Relaxed point defects in Li5TaO5 (C2/m)

Each is one defect in a periodic cell, named by the atoms that it adds and removes. Nearby atoms may have rearranged, and its site needn't be the most stable one. Unless it was free, the lattice is the bulk crystal's, which may come from another functional.

Ta in place of one O atom (Li40O39Ta9, charge -1), loosely relaxed in r2SCAN:
88
Lattice="9.7086 0 0.0067 1.8551 7.9852 -5.4887 -1.8551 7.9852 5.4887" pbc="T T T"
Li 4.377 7.941 -4.664
O 9.591 7.969 -4.545
O 7.451 9.98 -3.827
O 7.528 5.995 -3.693
O 2.728 7.982 -3.742
Li 7.887 7.987 -3.572
Li 3.074 9.982 -3.643
Li 2.997 6.04 -3.485
O 5.761 7.99 -2.891
Ta 10.651 8.319 -2.921
Ta 5.725 9.982 -2.87
Ta 10.65 11.639 -2.921
Ta 5.783 5.998 -2.755
O 5.808 4.003 -2.662
Ta 0.932 4.095 -2.701
O 0.925 6.035 -2.649
Li 8.151 9.982 -2.175
Li 3.666 4.007 -1.976
Li 8.606 6.079 -1.995
Li 3.621 8.012 -2.034
Li 3.62 11.95 -2.033
O 8.896 4.02 -1.763
O 4.039 6.051 -1.794
O 4.096 9.982 -1.847
O 8.92 8.223 -1.685
O 8.92 11.742 -1.683
Ta 0.512 9.983 -1.16
O 6.659 9.983 -1.06
O 6.75 1.997 -1.006
O 1.895 4.015 -0.983
O 6.717 6.087 -1.015
O 1.83 8.283 -0.953
O 6.715 13.876 -1.015
Li 2.298 1.996 -0.924
Li 7.204 4.018 -0.875
Li 2.302 6.055 -0.899
O 1.83 11.681 -0.95
Li 2.302 13.907 -0.898
Li 7.238 8.042 -0.792
Li 7.238 11.922 -0.791
Li 2.821 9.981 -0.698
Li 4.805 1.996 -0.057
Li 0.039 0.046 -0.023
Li 0.041 3.944 -0.023
Li 4.842 6.057 -0.006
Li 5.071 9.982 0.005
Li 4.843 13.905 -0.006
Li 9.613 7.823 0.117
Li 9.614 12.142 0.117
Li 7.319 1.997 0.78
Li 2.522 4.036 0.825
Li 7.345 5.961 0.847
Li 7.346 14.001 0.847
O 2.962 1.995 0.9
O 7.734 4.007 0.945
Li 2.456 8.012 0.861
Li 2.457 11.952 0.863
O 3.004 6.071 0.973
O 7.844 7.938 1.034
O 3.087 9.981 1.034
Li 7.514 9.982 0.959
O 7.843 12.025 1.035
O 3.005 13.892 0.973
O 0.872 3.995 1.748
O 5.672 5.982 1.796
O 0.816 7.928 1.819
O 5.718 9.981 1.818
O 0.816 12.035 1.821
Li 6.03 3.989 1.916
Li 1.142 5.937 2.004
Li 6.083 7.975 2.009
Li 1.081 9.982 1.988
Li 6.084 11.988 2.01
O 3.905 3.988 2.597
Ta 3.927 5.979 2.734
O -0.932 5.94 2.841
Ta -0.923 7.882 2.789
O 3.952 7.974 2.827
O -0.92 9.981 2.767
Ta 3.968 9.982 2.781
Li 6.75 5.898 3.493
Li 1.811 7.971 3.512
Li 6.746 9.981 3.536
O 2.183 5.927 3.696
O 7.04 7.957 3.724
O 2.192 9.982 3.673
O 0.041 7.963 4.505
Li 5.348 7.96 4.612

Ta in place of one O atom (Li40O39Ta9, charge -3), loosely relaxed in r2SCAN:
88
Lattice="9.7086 0 0.0067 1.8551 7.9852 -5.4887 -1.8551 7.9852 5.4887" pbc="T T T"
Li 4.371 7.937 -4.659
O 9.58 7.937 -4.554
O 7.459 9.977 -3.829
O 7.534 5.983 -3.702
O 2.747 7.947 -3.731
Li 3.057 9.982 -3.666
Li 7.914 7.985 -3.556
Li 2.998 6.041 -3.478
O 5.755 7.985 -2.881
Ta 10.65 8.327 -2.903
Ta 5.727 9.982 -2.856
Ta 10.651 11.629 -2.906
Ta 5.783 5.998 -2.752
O 5.816 4.002 -2.66
Ta 0.934 4.096 -2.7
O 0.93 6.026 -2.653
Li 8.151 9.982 -2.145
Li 3.667 4.004 -1.973
Li 8.62 6.093 -2.005
Li 3.61 8.011 -2.028
Li 3.61 11.954 -2.027
O 8.89 4.017 -1.768
O 4.031 6.035 -1.779
O 4.087 9.981 -1.833
O 8.902 8.134 -1.724
O 8.901 11.831 -1.724
Ta 0.495 9.981 -1.134
O 6.744 1.996 -0.996
O 1.9 4.008 -0.982
O 6.703 6.088 -1.008
O 1.836 8.192 -0.957
O 6.639 9.981 -1.044
O 1.837 11.771 -0.956
O 6.702 13.876 -1.007
Li 2.288 1.997 -0.922
Li 7.203 4.017 -0.873
Li 2.286 6.086 -0.906
Li 2.286 13.88 -0.905
Li 7.256 8.036 -0.796
Li 7.255 11.927 -0.796
Li 2.776 9.985 -0.716
Li 4.809 1.996 -0.055
Li 0.006 0.122 0.006
Li 0.007 3.868 0.006
Li 4.836 6.052 -0.003
Li 5.043 9.981 0.009
Li 4.836 13.91 -0.002
Li 9.624 7.822 0.103
Li 9.623 12.141 0.104
Li 7.355 1.996 0.786
Li 2.515 4.041 0.828
Li 7.344 5.957 0.843
Li 2.449 8.013 0.843
Li 2.448 11.951 0.844
Li 7.345 14.005 0.844
O 2.966 1.997 0.898
O 7.723 4.039 0.935
Li 7.548 9.981 0.9
O 3.013 6.072 0.974
O 7.845 7.924 1.036
O 3.127 9.982 1.018
O 7.843 12.037 1.036
O 3.013 13.89 0.975
O 0.893 4.028 1.758
O 5.678 5.993 1.787
O 0.825 7.921 1.828
O 5.744 9.98 1.811
O 0.824 12.042 1.828
Li 6.058 3.991 1.933
Li 1.144 5.936 2.011
Li 6.086 7.981 2.006
Li 1.063 9.983 1.951
Li 6.086 11.981 2.007
O 3.902 3.992 2.609
Ta 3.927 5.978 2.737
O -0.924 5.947 2.837
Ta -0.92 7.885 2.789
O 3.959 7.977 2.828
O -0.917 9.983 2.777
Ta 3.973 9.983 2.775
Li 6.765 5.885 3.484
Li 1.813 7.975 3.515
Li 6.763 9.981 3.541
O 2.175 5.945 3.711
O 7.035 7.961 3.72
O 2.181 9.984 3.673
O 0.046 7.972 4.507
Li 5.348 7.96 4.616

Ta in place of one O atom (Li40O39Ta9, charge +2, atomic moments summing to 0.7 μB), loosely relaxed in r2SCAN:
88
Lattice="9.7086 0 0.0067 1.8551 7.9852 -5.4887 -1.8551 7.9852 5.4887" pbc="T T T"
Ta 11.526 7.891 -5.377
Li 4.629 7.933 -4.508
O 9.754 7.909 -4.523
O 7.541 5.947 -3.657
O 7.55 9.921 -3.658
Li 3.083 5.897 -3.516
Li 7.919 7.943 -3.496
Li 3.034 10.014 -3.533
Ta 0.94 4.021 -2.754
Ta 5.806 5.922 -2.704
O 5.752 7.935 -2.681
Ta 5.807 9.954 -2.711
Ta 0.907 11.946 -2.673
O 5.779 11.933 -2.739
O 0.92 9.946 -2.584
O 0.912 5.946 -2.517
Ta 0.983 7.983 -2.549
Li 8.523 5.958 -1.957
Li 3.654 11.952 -1.96
Li 3.662 3.921 -1.936
Li 8.524 9.958 -1.939
O 4.056 5.907 -1.765
Li 3.857 7.944 -1.838
O 8.864 7.937 -1.795
O 4.052 9.965 -1.784
O 8.937 3.838 -1.674
O 8.878 11.972 -1.746
O 6.67 1.933 -0.987
O 1.865 3.806 -0.974
O 6.742 5.927 -0.966
O 2.043 7.953 -1.008
O 6.726 9.951 -0.963
O 1.87 11.99 -0.966
O 6.654 13.931 -0.98
Li 7.142 7.944 -0.887
Li 2.553 1.914 -0.757
Li 0.458 2.487 -0.78
Li 7.192 3.921 -0.812
Li 2.38 5.89 -0.838
Li 2.384 10.007 -0.836
Li 7.194 11.934 -0.817
Li 2.339 13.907 -0.78
Li 4.931 1.963 0.026
Li 4.833 5.892 0.026
Li 9.596 7.971 0.015
Li 4.86 9.982 0.006
Li 0.012 12.13 0.019
Li 4.845 13.905 0.02
Li 9.489 4.299 0.173
Li 7.39 2 0.839
Li 7.316 13.896 0.818
Li 2.464 3.939 0.861
Li 7.28 5.909 0.873
Li 2.55 7.938 0.882
Li 7.319 9.987 0.864
Li 2.507 11.944 0.868
O 3.044 1.912 1.024
O 2.95 5.928 1.008
O 7.822 7.951 0.984
O 2.963 9.953 1.002
O 3.027 13.953 1.031
O 7.811 3.974 1.066
O 7.817 11.962 1.062
O 0.768 3.973 1.803
O 5.638 5.958 1.81
O 0.789 7.96 1.788
O 5.65 9.916 1.797
O 0.807 11.941 1.824
Li 6.038 3.949 2.008
Li 1.173 5.927 2.017
Li 5.927 7.923 1.955
Li 1.17 9.97 1.985
Li 6.028 11.924 2.037
Ta 8.761 7.952 2.63
Ta 3.894 5.92 2.748
O -0.916 5.987 2.741
O 3.907 7.935 2.735
Ta 3.9 9.944 2.729
O 8.752 9.917 2.802
O 3.942 11.924 2.755
Li 1.923 7.928 3.468
Li 6.507 9.911 3.507
Li 6.605 5.91 3.571
O 2.153 5.981 3.707
O 6.977 7.918 3.715
O 2.183 9.89 3.696
O -0.155 7.946 4.65
Li 5.139 7.931 4.561

Ta in place of one O atom (Li40O39Ta9, charge +4, atomic moments summing to 0.5 μB), loosely relaxed in r2SCAN:
88
Lattice="9.7086 0 0.0067 1.8551 7.9852 -5.4887 -1.8551 7.9852 5.4887" pbc="T T T"
Li 4.686 7.926 -4.559
O 9.8 7.891 -4.491
O 7.525 5.954 -3.661
O 7.523 9.903 -3.67
Li 3.101 5.783 -3.468
Li 7.788 7.934 -3.486
Li 3.051 10.091 -3.476
O 5.755 11.923 -2.752
Ta 5.781 5.924 -2.708
O 1.061 5.993 -2.722
O 5.76 7.934 -2.724
O 0.987 9.898 -2.743
Ta 5.772 9.948 -2.726
Ta 10.619 11.956 -2.697
Ta 0.87 7.973 -2.521
Li 3.664 11.954 -1.953
Li 3.694 3.91 -1.92
Li 8.439 5.903 -1.947
Li 8.441 9.995 -1.935
O 4.037 5.948 -1.766
O 4.025 9.924 -1.785
O 8.89 11.908 -1.769
O 8.965 3.946 -1.678
Li 3.86 7.941 -1.749
O 8.871 7.927 -1.736
O 6.712 1.943 -0.979
O 1.882 3.877 -0.987
O 6.718 5.953 -0.967
O 1.912 7.954 -0.965
O 6.697 9.934 -0.977
O 1.86 11.94 -0.992
O 6.677 13.912 -0.974
Li 7.099 7.946 -0.851
Li 2.544 1.944 -0.791
Li 7.177 3.936 -0.815
Li 2.392 5.879 -0.818
Li 2.391 9.999 -0.811
Li 7.183 11.918 -0.819
Li 2.351 13.868 -0.794
Li 0.456 2.623 -0.644
Li 4.936 1.981 0.012
Li 4.838 5.894 0.033
Li 9.687 7.994 0.049
Li 4.857 9.987 0.014
Li 0.022 11.999 -0.002
Li 4.848 13.877 0.016
Ta 9.596 15.856 -0.033
Li 9.463 4.455 0.164
Li 7.302 9.989 0.841
Li 7.304 13.855 0.826
Li 7.363 2.031 0.851
Li 2.486 3.96 0.86
Li 7.261 5.916 0.869
Li 2.596 7.938 0.896
Li 2.526 11.919 0.857
O 2.957 1.909 1.026
O 7.809 3.995 1.049
O 2.968 5.953 1.015
O 7.863 7.973 0.996
O 3 9.934 1.01
O 2.965 13.943 1.037
O 7.834 11.925 1.058
O 0.762 3.996 1.767
O 5.65 5.958 1.824
O 0.834 7.975 1.813
O 5.673 9.924 1.812
O 0.824 11.878 1.816
Li 6.025 3.938 1.982
Li 1.226 5.918 2.018
Li 5.904 7.93 1.955
Li 1.256 9.974 1.987
Li 6.031 11.938 2.012
Ta -0.875 7.958 2.59
Ta 3.93 9.95 2.743
Ta -0.889 11.992 2.718
Ta 3.906 5.913 2.753
O -0.928 6 2.766
O 3.934 7.935 2.774
O 3.93 11.93 2.773
O -0.975 9.902 2.896
Li 6.591 5.835 3.549
Li 2.007 7.927 3.488
Li 6.555 9.993 3.491
O 2.163 5.978 3.716
O 2.207 9.884 3.714
O 6.95 7.919 3.76
Li 5.025 7.93 4.522
O -0.186 7.911 4.704

Ta in place of one O atom (Li40O39Ta9, charge +6, atomic moments summing to 0.6 μB), loosely relaxed in r2SCAN:
88
Lattice="9.7086 0 0.0067 1.8551 7.9852 -5.4887 -1.8551 7.9852 5.4887" pbc="T T T"
Li 4.429 7.976 -4.654
O 9.529 7.947 -4.504
Li 7.606 8.008 -3.799
O 7.553 6.018 -3.723
O 2.626 8.019 -3.714
O 7.478 9.966 -3.727
Li 3.029 9.959 -3.477
Li 3.056 5.984 -3.416
Ta 10.581 8.023 -2.999
O 5.817 4.018 -2.758
Ta 5.837 6.005 -2.777
O 5.781 8.013 -2.777
Ta 5.74 10.012 -2.787
Ta 10.539 11.971 -2.711
O 1.174 6.051 -2.57
O 10.521 9.878 -2.509
Li 3.923 3.999 -2.27
Li 3.899 7.973 -2.065
Li 8.471 5.928 -1.961
Li 8.418 10.182 -2.044
Li 3.616 11.971 -1.962
O 8.94 3.97 -1.799
O 4.007 9.947 -1.792
O 8.819 12.02 -1.789
O 4.133 5.987 -1.72
O 9.569 7.576 -1.311
O 6.72 10.055 -1.063
O 6.687 13.947 -1.068
O 6.7 1.96 -1.03
O 6.816 6.083 -1.031
O 1.798 12.052 -0.999
Li 2.378 1.869 -0.906
Li 7.184 4.014 -0.865
O 1.718 4.399 -0.777
Li 7.107 8.032 -0.834
Li 2.354 10.199 -0.827
Li 7.215 11.982 -0.819
Li 2.356 13.974 -0.804
Ta 1.31 6.353 -0.435
Li 3.538 4.922 -0.348
Li 5.207 6.371 -0.091
Li 4.805 2.04 -0.032
Li 4.781 10.012 -0.012
Li 0.031 12.098 -0.006
Li 4.775 13.892 -0.012
Li 9.527 3.849 0.081
Li 9.329 8.569 0.154
Li 7.256 13.938 0.746
Li 7.217 2.071 0.765
Li 7.425 5.961 0.837
O 2.837 6.191 0.774
Li 7.207 10.049 0.792
Li 2.496 12.048 0.798
O 2.917 1.946 0.96
Li 2.306 3.748 1.023
O 7.791 3.915 1.016
O 7.735 8.177 1.019
O 2.901 9.969 0.992
O 7.877 12.072 1.044
O 3.002 14.006 1.008
O 0.706 7.474 1.171
Li 2.651 8.102 1.185
O 5.587 6.048 1.719
O 0.708 3.913 1.843
O 5.621 10.012 1.771
O 0.831 12.051 1.829
Li 5.978 4.034 1.877
Li 5.988 8.049 1.938
Li 1.212 10.171 2
Li 5.999 11.985 1.992
Li 0.973 5.863 2.22
O 3.784 4.036 2.474
O 8.659 5.984 2.67
Ta 8.68 7.938 2.707
O 3.816 7.987 2.729
O -0.698 9.989 2.736
Ta 3.924 10.012 2.74
Ta 8.784 11.94 2.697
Ta 3.923 5.989 2.773
Li 6.644 5.968 3.455
Li 6.599 10.015 3.526
O 2.168 5.97 3.661
Li 1.938 7.965 3.691
O 7.072 8.007 3.699
O 2.169 10.088 3.688
O 0.083 7.939 4.335
Li 5.307 8.014 4.564
Li -1.614 7.97 5.352

Ta in place of one O atom (Li40O39Ta9, charge -2, atomic moments summing to 0.6 μB), loosely relaxed in r2SCAN:
88
Lattice="9.7086 0 0.0067 1.8551 7.9852 -5.4887 -1.8551 7.9852 5.4887" pbc="T T T"
Li 4.375 7.932 -4.668
O 9.578 7.948 -4.548
O 7.454 9.98 -3.813
O 7.523 5.988 -3.689
O 2.742 7.955 -3.742
Li 3.057 9.981 -3.667
Li 2.991 6.037 -3.484
Li 7.911 7.985 -3.544
O 5.757 7.985 -2.885
Ta 10.649 8.331 -2.916
Ta 5.722 9.977 -2.862
Ta 10.647 11.647 -2.916
Ta 5.785 6.003 -2.753
O 5.812 4.005 -2.659
Ta 0.933 4.094 -2.703
O 0.933 6.042 -2.652
Li 8.165 9.981 -2.136
Li 3.661 4.004 -1.977
Li 8.625 6.091 -1.995
Li 3.606 8.01 -2.034
Li 3.605 11.952 -2.034
O 4.088 9.981 -1.851
O 8.897 4.021 -1.761
O 4.04 6.041 -1.794
O 8.918 8.129 -1.709
O 8.918 11.834 -1.708
Ta 0.499 9.98 -1.117
O 6.637 9.982 -1.059
O 6.742 1.996 -0.998
O 1.9 4.012 -0.985
O 6.7 6.084 -1.009
O 1.832 8.208 -0.97
O 1.831 11.755 -0.969
O 6.699 13.878 -1.01
Li 2.293 1.996 -0.93
Li 7.206 4.018 -0.873
Li 2.286 6.082 -0.91
Li 2.285 13.881 -0.91
Li 7.258 8.036 -0.788
Li 7.259 11.927 -0.788
Li 2.788 9.981 -0.716
Li 4.815 1.995 -0.057
Li 0.019 0.095 -0.007
Li 0.021 3.895 -0.007
Li 4.836 6.056 -0.004
Li 5.053 9.981 0.015
Li 4.837 13.908 -0.004
Li 9.607 7.826 0.121
Li 9.607 12.137 0.12
Li 7.343 1.996 0.786
Li 2.52 4.044 0.819
Li 7.341 5.96 0.849
Li 2.439 8.017 0.839
Li 2.437 11.946 0.839
Li 7.342 14.002 0.85
O 2.967 1.996 0.898
O 7.722 4.027 0.94
Li 7.572 9.981 0.909
O 3.012 6.074 0.975
O 7.835 7.922 1.046
O 3.141 9.982 1.016
O 7.835 12.04 1.046
O 3.012 13.884 0.976
O 0.887 4.019 1.747
O 5.668 5.987 1.8
O 0.819 7.918 1.83
O 5.736 9.981 1.827
O 0.818 12.044 1.831
Li 6.056 3.991 1.946
Li 1.042 9.982 1.933
Li 1.136 5.939 2.004
Li 6.092 7.979 2.014
Li 6.092 11.983 2.014
O 3.903 3.992 2.603
Ta 3.929 5.982 2.737
O -0.921 5.94 2.836
Ta -0.922 7.884 2.787
O 3.954 7.974 2.828
O -0.919 9.982 2.781
Ta 3.976 9.978 2.776
Li 6.771 5.887 3.493
Li 1.807 7.975 3.511
Li 6.764 9.981 3.543
O 2.184 5.936 3.695
O 7.042 7.957 3.728
O 2.192 9.984 3.657
O 0.046 7.967 4.504
Li 5.351 7.959 4.615

Ta in place of one Li atom (Li39O40Ta9, charge +4), loosely relaxed in r2SCAN:
88
Lattice="9.7086 0 0.0067 1.8551 7.9852 -5.4887 -1.8551 7.9852 5.4887" pbc="T T T"
Ta 4.364 7.984 -4.604
O 9.686 7.983 -4.473
O 2.716 7.983 -3.772
O 7.49 5.986 -3.7
O 7.49 9.98 -3.7
Li 7.846 7.984 -3.603
Li 2.906 5.852 -3.39
Li 2.906 10.118 -3.391
O 5.703 7.986 -3.035
O 0.96 6.014 -2.787
O 0.96 9.955 -2.788
Ta 10.487 7.985 -2.669
Ta 5.844 5.908 -2.643
Ta 5.842 10.063 -2.64
Li 3.68 3.986 -1.974
Li 8.549 5.942 -1.983
Li 8.548 10.028 -1.982
Li 3.68 11.984 -1.974
O 8.905 4.02 -1.789
O 4.061 6.06 -1.816
Li 3.607 7.985 -1.755
O 8.84 7.985 -1.776
O 4.059 9.91 -1.814
O 8.904 11.951 -1.789
O 6.732 2.038 -1
Li 2.335 2.149 -1.002
O 1.884 4.038 -0.999
O 6.732 6.053 -0.989
O 1.822 7.985 -1.015
O 6.731 9.92 -0.988
O 1.883 11.931 -1
Li 2.335 13.82 -1.006
O 6.731 13.932 -1.001
Li 7.284 3.935 -0.795
Li 2.336 5.979 -0.83
Li 7.239 7.986 -0.772
Li 2.335 9.99 -0.829
Li 7.283 12.035 -0.794
Li 4.986 2.082 -0.057
Li 4.985 13.887 -0.058
Li 0.022 4.022 0.009
Li 0.065 7.985 0.028
Li 0.022 11.948 0.009
Li 4.777 6.001 0.052
Li 4.777 9.969 0.052
Li 2.479 4.071 0.84
Li 2.493 7.985 0.847
Li 2.479 11.899 0.839
O 2.932 1.893 0.925
Li 7.374 2.013 0.857
Li 7.334 5.948 0.861
Li 7.333 10.022 0.862
Li 7.373 13.956 0.856
O 2.933 14.075 0.921
O 7.859 4.03 1.017
O 3.008 6.021 1.001
O 7.858 7.986 0.996
O 3.007 9.948 1.003
O 7.859 11.939 1.018
O 0.82 4.005 1.807
O 5.672 5.985 1.794
O 0.808 7.985 1.819
O 5.671 9.985 1.795
O 0.821 11.964 1.806
Li 6.076 4.015 1.957
Li 1.206 5.988 1.973
Li 5.997 7.985 2.002
Li 1.206 9.982 1.975
Li 6.076 11.954 1.958
O 3.87 3.971 2.691
Ta 3.94 6.01 2.742
Ta 8.737 7.985 2.653
Ta 3.94 9.959 2.744
O 3.869 11.999 2.693
Ta -0.927 4.007 2.751
O -0.878 6.012 2.847
O 3.956 7.984 2.79
O -0.877 9.958 2.849
Ta -0.925 11.963 2.752
Li 1.919 7.985 3.427
Li 6.669 5.976 3.535
Li 6.67 9.994 3.536
O 2.211 5.989 3.708
O 7.067 7.986 3.704
O 2.21 9.981 3.71
O 0.125 7.983 4.571
Li 5.298 7.985 4.614
Li 7.56 7.984 5.485

Ta in place of one Li atom (Li39O40Ta9, charge +3, atomic moments summing to 0.5 μB), loosely relaxed in r2SCAN:
88
Lattice="9.7086 0 0.0067 1.8551 7.9852 -5.4887 -1.8551 7.9852 5.4887" pbc="T T T"
Ta 4.499 7.984 -4.69
O 9.724 7.984 -4.486
O 7.487 5.998 -3.679
O 2.769 7.984 -3.73
Li 7.829 7.984 -3.657
O 7.486 9.97 -3.678
Li 2.945 5.892 -3.415
Li 2.945 10.077 -3.414
O 5.635 7.985 -2.907
O 0.962 6.007 -2.788
O 0.962 9.963 -2.788
Ta 10.547 7.985 -2.696
Ta 5.834 5.917 -2.628
Ta 5.834 10.053 -2.626
Li 3.678 3.993 -1.967
Li 8.552 5.962 -1.987
Li 8.552 10.008 -1.987
Li 3.678 11.976 -1.968
O 8.899 4.018 -1.794
O 4.058 6.002 -1.78
Li 3.647 7.985 -1.843
O 8.882 7.985 -1.783
O 4.058 9.969 -1.779
O 8.899 11.953 -1.793
O 6.729 2.019 -1
Li 2.324 2.161 -1.004
O 1.863 4.034 -0.998
O 6.738 6.045 -0.98
O 1.848 7.985 -1.013
O 6.737 9.926 -0.978
O 1.862 11.935 -0.999
Li 2.324 13.808 -1.006
O 6.729 13.951 -1.001
Li 7.264 3.931 -0.804
Li 2.348 5.98 -0.83
Li 7.256 7.985 -0.797
Li 2.347 9.99 -0.829
Li 7.264 12.039 -0.804
Li 4.946 1.882 -0.046
Li 0.016 4.015 0.002
Li 0.087 7.985 0.005
Li 0.016 11.954 0.002
Li 4.946 14.087 -0.047
Li 4.771 5.988 0.06
Li 4.771 9.983 0.061
Li 2.48 4.046 0.844
Li 2.48 11.924 0.843
Li 7.361 2.007 0.853
Li 7.326 5.946 0.862
Li 2.506 7.985 0.855
Li 7.326 10.024 0.863
Li 7.361 13.962 0.852
O 2.895 1.928 0.968
O 7.849 4.021 1.012
O 3.002 6.008 1.001
O 7.854 7.985 0.983
O 3.002 9.961 1.002
O 7.849 11.948 1.013
O 2.896 14.04 0.966
O 0.813 4.001 1.801
O 5.666 5.986 1.795
O 0.812 7.985 1.821
O 5.665 9.984 1.796
O 0.813 11.968 1.801
Li 6.053 4.001 1.955
Li 1.207 5.987 1.972
Li 5.985 7.985 2.001
Li 1.207 9.983 1.973
Li 6.053 11.968 1.955
Ta 8.735 7.985 2.643
O 3.899 3.973 2.705
Ta 8.778 3.997 2.75
O 3.899 11.996 2.706
Ta 8.779 11.973 2.75
O -0.885 6.008 2.825
Ta 3.928 6.004 2.75
O 3.936 7.985 2.779
O -0.885 9.962 2.826
Ta 3.928 9.966 2.751
Li 6.663 5.98 3.529
Li 1.94 7.984 3.504
Li 6.663 9.99 3.53
O 2.194 5.956 3.686
O 7.07 7.986 3.696
O 2.194 10.014 3.688
O 0.068 7.984 4.557
Li 5.3 7.985 4.628
Li 7.64 7.984 5.489

One interstitial O atom (Li80O81Ta16, charge -2), relaxed in r2SCAN:
177
Lattice="5.9983 0 10.9842 9.7086 7.9852 0.0067 -9.7086 7.9852 -0.0067" pbc="T T T"
Li -0.021 4.003 0.009
Li -4.855 5.989 -0.003
Li 4.853 5.989 0.004
Li -0.021 7.975 0.009
Li -4.855 9.99 -0.003
Li 4.853 9.973 0.004
Li 2.485 3.999 0.848
Li 7.345 5.989 0.845
Li -7.205 7.969 0.841
Li 2.485 7.979 0.848
Li -2.348 9.98 0.844
Li 2.504 11.994 0.848
Li -2.347 5.989 0.854
Li 7.361 9.983 0.851
O -1.848 3.984 0.97
O -6.703 5.989 1.006
O 3.003 5.989 0.992
O -1.848 7.994 0.971
O 7.849 7.963 1
O -6.713 9.983 0.992
O 2.995 9.981 0.999
O -1.859 12 0.994
O 0.818 3.981 1.774
O -4.032 5.989 1.758
O 5.67 5.989 1.795
O 0.818 7.997 1.774
O 10.536 7.962 1.805
O -4.041 10.003 1.777
O 5.667 9.96 1.784
O 0.828 12.001 1.798
Li 1.187 1.997 1.978
Li -3.641 4.008 1.972
Li 1.156 5.989 2.005
Li -3.641 7.97 1.972
Li 6.044 7.972 1.979
Li 1.187 9.981 1.978
Li -3.664 11.991 1.972
Li 1.242 13.974 1.985
O -0.904 1.974 2.676
Ta -0.932 3.985 2.748
O 3.93 3.993 2.744
O -0.903 5.989 2.701
O -5.753 7.988 2.738
Ta -0.932 7.993 2.748
O 3.93 7.985 2.743
Ta 8.791 7.983 2.741
Ta -5.777 9.982 2.739
O -0.904 10.005 2.676
Ta 3.931 9.981 2.746
Ta -0.918 11.98 2.734
O 3.955 11.975 2.744
Ta -5.716 5.989 2.75
Ta 3.909 5.989 2.756
O 8.783 5.989 2.755
Li 1.773 4.017 3.522
Li 6.664 5.989 3.51
Li 1.773 7.961 3.522
Li 11.536 7.968 3.522
Li -3.044 9.998 3.504
Li 6.665 9.966 3.511
Li 1.827 11.995 3.515
O -2.669 3.89 3.635
O -2.669 8.088 3.635
O 2.194 1.977 3.697
O 2.185 5.989 3.681
O 7.047 7.984 3.701
O 2.194 10.002 3.697
O -2.662 11.979 3.695
O 2.222 13.974 3.712
Li -2.794 5.989 3.885
O 0.036 3.905 4.448
O 0.036 8.073 4.448
O 4.853 2.017 4.497
O 4.866 5.989 4.493
O 9.714 7.983 4.499
O 4.853 9.961 4.497
O 0.005 11.98 4.492
O 4.88 13.974 4.503
Li 0.512 1.984 4.643
Li 5.36 4 4.648
Li 5.36 7.978 4.648
Li 0.512 9.994 4.643
Li 0.538 13.974 4.648
Li -4.306 7.995 4.659
Li 5.402 11.968 4.665
Li -0.046 5.989 4.786
Li 2.999 1.996 5.492
Li -1.854 4.201 5.489
O -1.855 5.989 5.489
Li 2.883 5.989 5.49
Li -1.854 7.777 5.489
Li 7.853 7.99 5.496
Li 2.999 9.982 5.492
Li -1.856 11.973 5.489
Li 3.115 13.974 5.495
Li -3.664 5.989 6.191
Li 5.485 2.009 6.341
Li 0.596 3.982 6.319
Li 5.459 5.989 6.337
Li 0.596 7.996 6.319
Li 10.345 7.977 6.343
Li 5.485 9.969 6.341
Li 0.637 11.986 6.336
O 1.143 1.976 6.487
O 5.991 3.995 6.492
O 1.117 5.989 6.481
O 5.991 7.983 6.492
O -3.748 8.073 6.529
O 1.144 10.002 6.487
O 5.961 11.89 6.536
O 1.131 13.974 6.492
Li -0.917 5.989 7.092
O 3.803 2.016 7.288
O 8.659 3.994 7.29
O 3.776 5.989 7.273
O 8.659 7.984 7.29
O -1.042 8.088 7.343
O 3.803 9.962 7.288
O 8.666 11.875 7.349
O 3.812 13.974 7.304
Li 4.17 4.01 7.469
Li 9.041 5.989 7.482
Li -5.484 7.961 7.456
Li 4.17 7.968 7.469
Li -0.668 9.998 7.474
Li 9.041 9.965 7.481
Li 4.224 12.002 7.463
O 2.042 3.99 8.24
Ta 2.005 5.989 8.227
O 6.922 5.989 8.236
Ta -2.779 7.993 8.23
O 2.041 7.989 8.24
O 11.775 7.985 8.248
Ta 2.066 9.982 8.239
Ta 11.774 9.981 8.246
O 2.067 11.978 8.242
Ta 6.929 11.97 8.236
Ta 2.088 13.974 8.228
O 6.901 2.019 8.309
Ta 6.914 3.995 8.25
Ta 6.915 7.983 8.25
O 6.901 9.958 8.309
O 6.9 13.974 8.283
Li 4.81 1.995 9.007
Li 9.661 4.006 9.012
Li 4.756 5.989 9
Li -0.07 7.97 9.006
Li 9.661 7.973 9.012
Li 4.81 9.983 9.007
Li 9.638 11.993 9.013
Li 4.841 13.974 8.98
O 5.169 4.015 9.186
O 0.321 5.989 9.22
O 10.035 5.989 9.197
O -4.53 7.997 9.204
O 5.169 7.963 9.186
O 0.329 10.003 9.201
O 10.038 9.961 9.208
O 5.179 11.966 9.21
O 7.857 4.015 9.991
O 2.992 5.989 9.972
O 12.703 5.989 10
O -1.863 7.994 10.007
O 7.857 7.963 9.991
O 3.002 9.983 9.986
O 12.711 9.98 9.993
O 7.845 11.97 10.014
Li 3.493 4.009 10.137
Li -1.364 5.989 10.124
Li 8.36 5.989 10.147
Li 3.493 7.97 10.137
Li 13.22 7.979 10.144
Li -1.364 9.98 10.134
Li 8.345 9.983 10.141
Li 3.512 11.984 10.137
Li -3.691 7.975 10.968
Li 6.018 11.989 10.975
